Relaxed structures: Cmcm ZrGe2(010) on I41/a SrMoO4(001)

2 cells of ZrGe2(010) on 1 of SrMoO4(001), with [10-1] along [100]; the film is strained by +1.3% and +0.1% in the plane and −0.4% along its normal. The learned potential PET-MAD placed the film on the substrate, for up to three pairs of terminations. DFT then relaxed up to 6 Å on each side of the interface, with the rest of the substrate held and the rest of the film rigid, and the same atoms of each slab alone.

The interface (16 Ge, 7 Mo, 28 O, 7 Sr and 8 Zr atoms), relaxed in r2SCAN+rVV10:
66
Lattice="5.3917 0 0 0 5.3917 0 0 0 48" pbc="T T F"
O 4.553 1.185 6.803
O 0.833 4.214 6.8
Mo 5.388 0.002 7.79
Sr 2.691 2.696 7.77
O 1.288 0.849 8.711
O 4.1 4.542 8.709
O 4.12 1.903 9.729
O 1.27 3.488 9.73
Sr 2.694 0 10.696
Mo 5.391 2.695 10.688
O 0.76 1.437 11.676
O 4.63 3.954 11.675
O 3.457 1.424 12.697
O 1.934 3.968 12.697
Sr 0 0 13.677
Mo 2.696 2.696 13.677
O 1.424 1.934 14.657
O 3.968 3.457 14.657
O 3.968 0.761 15.67
O 1.424 4.63 15.67
Mo 2.696 0 16.65
Sr 0 2.696 16.65
O 1.934 1.272 17.63
O 3.457 4.12 17.63
O 4.63 1.272 18.643
O 0.761 4.12 18.643
Mo 0 0 19.623
Sr 2.696 2.696 19.623
O 1.272 0.761 20.604
O 4.12 4.63 20.604
O 4.17 1.917 21.634
O 1.186 3.498 21.63
Sr 2.728 5.369 22.571
Mo 0.008 2.673 22.658
O 0.901 1.415 23.549
O 4.455 3.809 23.711
O 1.767 3.966 24.424
O 3.664 1.297 24.515
Mo 2.85 2.752 25.22
Sr 0.11 0.01 25.478
O 1.783 1.912 26.511
O 3.827 3.651 26.529
Zr 1.507 1.512 28.515
Zr 4.118 4.058 28.541
Ge 4.208 1.359 28.873
Ge 1.418 4.208 28.868
Ge 2.81 0.09 30.805
Ge 0.119 2.783 30.812
Zr 0.116 0.089 31.529
Zr 2.812 2.785 31.542
Ge 1.465 1.438 33.726
Ge 4.162 1.435 33.723
Ge 1.466 4.131 33.723
Ge 4.16 4.134 33.726
Zr 2.81 0.09 35.905
Zr 0.114 2.786 35.905
Ge 0.115 0.09 36.623
Ge 2.811 2.785 36.623
Ge 1.463 1.43 38.476
Ge 4.159 4.126 38.476
Zr 4.159 1.43 38.943
Zr 1.463 4.126 38.943
Ge 0.117 0.091 41.234
Ge 2.814 0.086 41.233
Ge 0.118 2.782 41.233
Ge 2.813 2.787 41.234

The strained slab of Cmcm ZrGe2(010) alone (16 Ge and 8 Zr atoms), relaxed in r2SCAN+rVV10:
24
Lattice="5.3917 0 0 0 5.3917 0 0 0 25.6" pbc="T T F"
Ge 1.48 4.136 6.45
Zr 1.48 1.44 6.521
Ge 4.176 1.44 6.455
Zr 4.176 4.135 6.521
Ge 2.827 0.09 8.602
Ge 0.132 2.787 8.602
Zr 0.131 0.09 9.398
Zr 2.827 2.786 9.398
Ge 1.479 1.44 11.582
Ge 4.176 1.436 11.579
Ge 1.48 4.132 11.579
Ge 4.175 4.136 11.582
Zr 2.824 0.091 13.761
Zr 0.128 2.787 13.761
Ge 0.129 0.091 14.479
Ge 2.825 2.787 14.479
Ge 1.477 1.432 16.332
Ge 4.173 4.128 16.332
Zr 4.173 1.432 16.799
Zr 1.477 4.128 16.799
Ge 0.131 0.092 19.09
Ge 2.828 0.087 19.089
Ge 0.133 2.783 19.089
Ge 2.827 2.788 19.09

The interface (16 Ge, 7 Mo, 28 O, 7 Sr and 8 Zr atoms), relaxed in r2SCAN+rVV10:
66
Lattice="5.3917 0 0 0 5.3917 0 0 0 48" pbc="T T F"
O 4.553 1.185 6.733
O 0.833 4.214 6.731
Mo 5.388 0.002 7.72
Sr 2.691 2.696 7.701
O 1.288 0.849 8.641
O 4.1 4.542 8.64
O 4.12 1.903 9.659
O 1.27 3.488 9.66
Sr 2.694 0 10.627
Mo 5.391 2.695 10.618
O 0.76 1.437 11.606
O 4.63 3.954 11.606
O 3.457 1.424 12.628
O 1.934 3.968 12.628
Sr 0 0 13.608
Mo 2.696 2.696 13.608
O 1.424 1.934 14.588
O 3.968 3.457 14.588
O 3.968 0.761 15.601
O 1.424 4.63 15.601
Mo 2.696 0 16.581
Sr 0 2.696 16.581
O 1.934 1.272 17.561
O 3.457 4.12 17.561
O 4.63 1.272 18.574
O 0.761 4.12 18.574
Mo 0 0 19.554
Sr 2.696 2.696 19.554
O 1.272 0.761 20.534
O 4.12 4.63 20.534
O 4.146 1.931 21.552
O 1.247 3.46 21.553
Sr 2.696 5.391 22.514
Mo 0 2.695 22.552
O 0.81 1.433 23.514
O 4.583 3.958 23.514
O 3.557 1.435 24.456
O 1.837 3.955 24.458
Mo 2.697 2.695 25.394
Sr 0.001 5.391 25.459
O 1.551 1.811 26.436
O 3.845 3.576 26.436
Ge 4.076 1.287 28.382
Ge 1.32 4.097 28.382
Zr 1.381 1.409 28.771
Zr 4.016 3.975 28.771
Ge 0.003 2.691 31.01
Ge 2.699 2.691 31.023
Ge 0.002 5.388 30.984
Ge 2.698 5.387 30.991
Zr 4.046 1.343 33.209
Zr 1.35 4.039 33.209
Ge 1.351 1.343 33.927
Ge 4.046 4.039 33.927
Ge 2.702 2.69 35.663
Ge 0.006 5.386 35.663
Zr 0.007 2.69 36.384
Zr 2.703 5.386 36.384
Ge 1.359 1.343 38.586
Ge 4.052 1.345 38.584
Ge 1.356 4.04 38.584
Ge 4.055 4.039 38.586
Zr 2.698 2.691 40.735
Zr 0.003 5.387 40.735
Ge 0.006 2.692 41.341
Ge 2.702 5.388 41.341

The strained slab of Cmcm ZrGe2(010) alone (16 Ge and 8 Zr atoms), relaxed in r2SCAN+rVV10:
24
Lattice="5.3917 0 0 0 5.3917 0 0 0 26.88" pbc="T T F"
Ge 4.048 1.344 6.973
Ge 1.352 4.04 6.969
Zr 1.352 1.344 7.594
Zr 4.048 4.04 7.594
Ge 0.005 2.692 9.772
Ge 2.701 2.693 9.774
Ge 0.006 5.388 9.774
Ge 2.702 5.389 9.771
Zr 4.048 1.344 11.959
Zr 1.352 4.04 11.959
Ge 1.353 1.344 12.677
Ge 4.049 4.04 12.677
Ge 2.704 2.691 14.412
Ge 0.009 5.387 14.412
Zr 0.009 2.692 15.133
Zr 2.705 5.387 15.133
Ge 1.361 1.345 17.336
Ge 4.054 1.346 17.334
Ge 1.359 4.042 17.334
Ge 4.057 4.04 17.336
Zr 2.701 2.692 19.485
Zr 0.005 5.388 19.485
Ge 0.008 2.693 20.091
Ge 2.704 5.389 20.091

The interface (16 Ge, 7 Mo, 28 O, 7 Sr and 8 Zr atoms), relaxed in r2SCAN+rVV10:
66
Lattice="5.3917 0 0 0 5.3917 0 0 0 48" pbc="T T F"
O 4.553 1.185 6.719
O 0.833 4.214 6.717
Mo 5.388 0.002 7.706
Sr 2.691 2.696 7.686
O 1.288 0.849 8.627
O 4.1 4.542 8.626
O 4.12 1.903 9.645
O 1.27 3.488 9.646
Sr 2.694 0 10.612
Mo 5.391 2.695 10.604
O 0.76 1.437 11.592
O 4.63 3.954 11.591
O 3.457 1.424 12.613
O 1.934 3.968 12.613
Sr 0 0 13.593
Mo 2.696 2.696 13.593
O 1.424 1.934 14.573
O 3.968 3.457 14.573
O 3.968 0.761 15.586
O 1.424 4.63 15.586
Mo 2.696 0 16.567
Sr 0 2.696 16.567
O 1.934 1.272 17.547
O 3.457 4.12 17.547
O 4.63 1.272 18.56
O 0.761 4.12 18.56
Mo 0 0 19.54
Sr 2.696 2.696 19.54
O 1.272 0.761 20.52
O 4.12 4.63 20.52
O 4.135 1.938 21.544
O 1.249 3.464 21.546
Mo 0.007 2.684 22.539
Sr 2.716 5.387 22.503
O 0.816 1.41 23.474
O 4.613 3.933 23.542
O 3.587 1.425 24.465
O 1.906 3.996 24.462
Mo 2.699 2.681 25.37
Sr 5.389 5.343 25.517
O 1.442 1.849 26.229
O 3.817 3.505 26.539
Ge 3.992 0.889 28.588
Ge 3.987 3.732 28.595
Ge 1.098 3.889 28.617
Ge 1.104 0.989 28.742
Zr 2.561 2.405 30.672
Zr 5.232 5.099 31.012
Ge 5.261 2.407 31.457
Ge 2.545 5.112 31.465
Ge 3.899 1.059 33.287
Ge 1.203 3.754 33.287
Zr 1.204 1.059 34.008
Zr 3.899 3.755 34.008
Ge 2.549 2.409 36.19
Ge 5.246 2.405 36.187
Ge 2.55 5.101 36.187
Ge 5.245 5.104 36.19
Zr 3.895 1.058 38.34
Zr 1.199 3.754 38.34
Ge 1.198 1.061 39.134
Ge 3.894 3.756 39.134
Zr 5.243 2.408 41.167
Zr 2.547 5.104 41.167
Ge 2.549 2.408 41.255
Ge 5.245 5.103 41.255

The strained slab of Cmcm ZrGe2(010) alone (16 Ge and 8 Zr atoms), relaxed in r2SCAN+rVV10:
24
Lattice="5.3917 0 0 0 5.3917 0 0 0 25.6" pbc="T T F"
Ge 3.936 1.064 6.388
Ge 1.241 3.76 6.388
Ge 1.241 1.064 6.524
Ge 3.937 3.76 6.524
Zr 2.589 2.413 8.774
Zr 5.284 5.108 8.774
Ge 5.285 2.413 9.229
Ge 2.589 5.108 9.229
Ge 3.937 1.065 11.121
Ge 1.241 3.76 11.121
Zr 1.242 1.065 11.842
Zr 3.937 3.761 11.842
Ge 2.587 2.415 14.024
Ge 5.284 2.411 14.021
Ge 2.588 5.107 14.021
Ge 5.283 5.111 14.024
Zr 3.933 1.064 16.174
Zr 1.237 3.76 16.174
Ge 1.236 1.067 16.968
Ge 3.932 3.762 16.968
Zr 5.281 2.414 19
Zr 2.585 5.109 19
Ge 2.587 2.413 19.089
Ge 5.283 5.109 19.089
